Relaxed surfaces of GaTi2Ni2Re (P-3m1)

Miller indices refer to the conventional cell with roughly a = 4.2 Å, c = 5.2 Å. A slab's termination, or an adsorbate's site, needn't be the most stable one. Unless it was free, the lattice is the bulk crystal's, which may come from another functional.

A (0001) slab (2 Ga, 4 Ni, 2 Re and 4 Ti atoms), relaxed in RPBE with the first 8 atoms held:
12
Lattice="4.278 0 0 -2.139 3.7049 0 0 0 24.2816" pbc="T T F"
Ni 0 2.47 6.313
Ti 2.139 1.235 6.729
Re 0 0 7.688
Ti 0 2.47 8.708
Ni 2.139 1.235 9.306
Ga 0 0 10.363
Ni 0 2.47 11.419
Ti 2.139 1.235 12.017
Re 0 0 12.986
Ti 0 2.47 14.1
Ni 2.139 1.235 14.61
Ga 0 0 15.584

A (0001) slab (2 Ga, 4 Ni, 2 Re and 4 Ti atoms), relaxed in RPBE with the first 7 atoms held:
12
Lattice="4.278 0 0 -2.139 3.7049 0 0 0 24.2816" pbc="T T F"
Ga 0 0 6.169
Ni 2.139 1.235 7.152
Ti 0 2.47 7.663
Re 0 0 8.76
Ti 2.139 1.235 9.765
Ni 0 2.47 10.363
Ga 0 0 11.419
Ni 2.139 1.235 12.447
Ti 0 2.47 13.077
Re 0 0 14.088
Ti 2.139 1.235 15.045
Ni 0 2.47 15.465

A (0001) slab with CO added as an adsorbate (1 C, 6 Ga, 12 Ni, 1 O, 6 Re and 12 Ti atoms), relaxed in RPBE with the first 21 atoms held:
38
Lattice="0 7.4098 0 -6.417 3.7049 0 0 0 24.2816" pbc="T T F"
Ga 0 0 6.169
Ga -2.139 3.705 6.169
Ga -4.278 7.41 6.169
Ni -2.139 1.235 7.152
Ni -4.278 4.94 7.152
Ni 0 4.94 7.152
Ti -4.278 2.47 7.663
Ti 0 2.47 7.663
Ti -2.139 6.175 7.663
Re 0 0 8.76
Re -2.139 3.705 8.76
Re -4.278 7.41 8.76
Ti -2.139 1.235 9.765
Ti -4.278 4.94 9.765
Ti 0 4.94 9.765
Ni -4.278 2.47 10.363
Ni 0 2.47 10.363
Ni -2.139 6.175 10.363
Ga 0 0 11.419
Ga -2.139 3.705 11.419
Ga -4.278 7.41 11.419
Ni -2.108 1.218 12.458
Ni -4.307 4.922 12.458
Ni -6.416 8.681 12.459
Ti -4.254 2.457 13.058
Ti -6.416 6.201 13.057
Ti -2.161 6.162 13.058
Re -2.137 3.705 14.095
Re -4.278 7.41 14.095
Re -6.415 3.706 14.172
Ti -4.235 4.962 15.06
Ti -6.416 8.6 15.06
Ti -2.18 8.667 15.059
Ni -4.253 2.455 15.431
Ni -6.416 6.201 15.428
Ni -2.161 6.161 15.431
C -0.004 0.023 16.143
O -0.004 0.035 17.356

A (11-20) slab (4 Ga, 8 Ni, 4 Re and 8 Ti atoms), relaxed in RPBE:
24
Lattice="5.319 0 0 0 7.4098 0 0 0 21.117" pbc="T T F"
Ga 0 0 7.243
Re 2.66 0 7.431
Ti 1.648 2.433 7.37
Ti 3.671 4.977 7.37
Ni 4.25 2.41 7.464
Ni 1.069 5 7.464
Re 2.66 3.705 9.429
Ti 3.644 1.183 9.477
Ni 1.031 1.294 9.493
Ga 0 3.705 9.49
Ni 4.288 6.116 9.493
Ti 1.676 6.227 9.477
Ga 0 0 11.627
Ni 4.288 2.411 11.625
Ti 1.676 2.522 11.64
Ti 3.644 4.888 11.64
Ni 1.031 4.999 11.625
Re 2.66 0 11.688
Ni 1.069 1.295 13.653
Ti 3.671 1.272 13.747
Re 2.66 3.705 13.686
Ti 1.648 6.138 13.747
Ni 4.25 6.115 13.653
Ga 0 3.705 13.874

A (11-20) slab with CO added as an adsorbate (1 C, 4 Ga, 8 Ni, 1 O, 4 Re and 8 Ti atoms), relaxed in RPBE with the first 12 atoms held:
26
Lattice="5.319 0 0 0 7.4098 0 0 0 21.117" pbc="T T F"
Ga 0 0 5.993
Ti 1.648 2.433 6.12
Ti 3.671 4.977 6.12
Re 2.66 0 6.181
Ni 4.25 2.41 6.214
Ni 1.069 5 6.214
Ti 3.644 1.183 8.227
Ni 1.031 1.294 8.243
Ga 0 3.705 8.24
Re 2.66 3.705 8.179
Ni 4.288 6.116 8.243
Ti 1.676 6.227 8.227
Re 2.659 0 10.429
Ti 1.62 2.469 10.353
Ni 4.213 2.454 10.409
Ti 3.698 4.941 10.353
Ni 1.108 4.955 10.409
Ga 5.318 7.409 10.375
Ni 1.039 1.264 12.374
Ni 4.271 6.146 12.377
Ti 3.642 1.268 12.518
Ga 5.317 3.708 12.544
Ti 1.672 6.142 12.519
Re 2.655 3.704 12.573
C 2.675 3.664 14.519
O 2.683 3.641 15.69
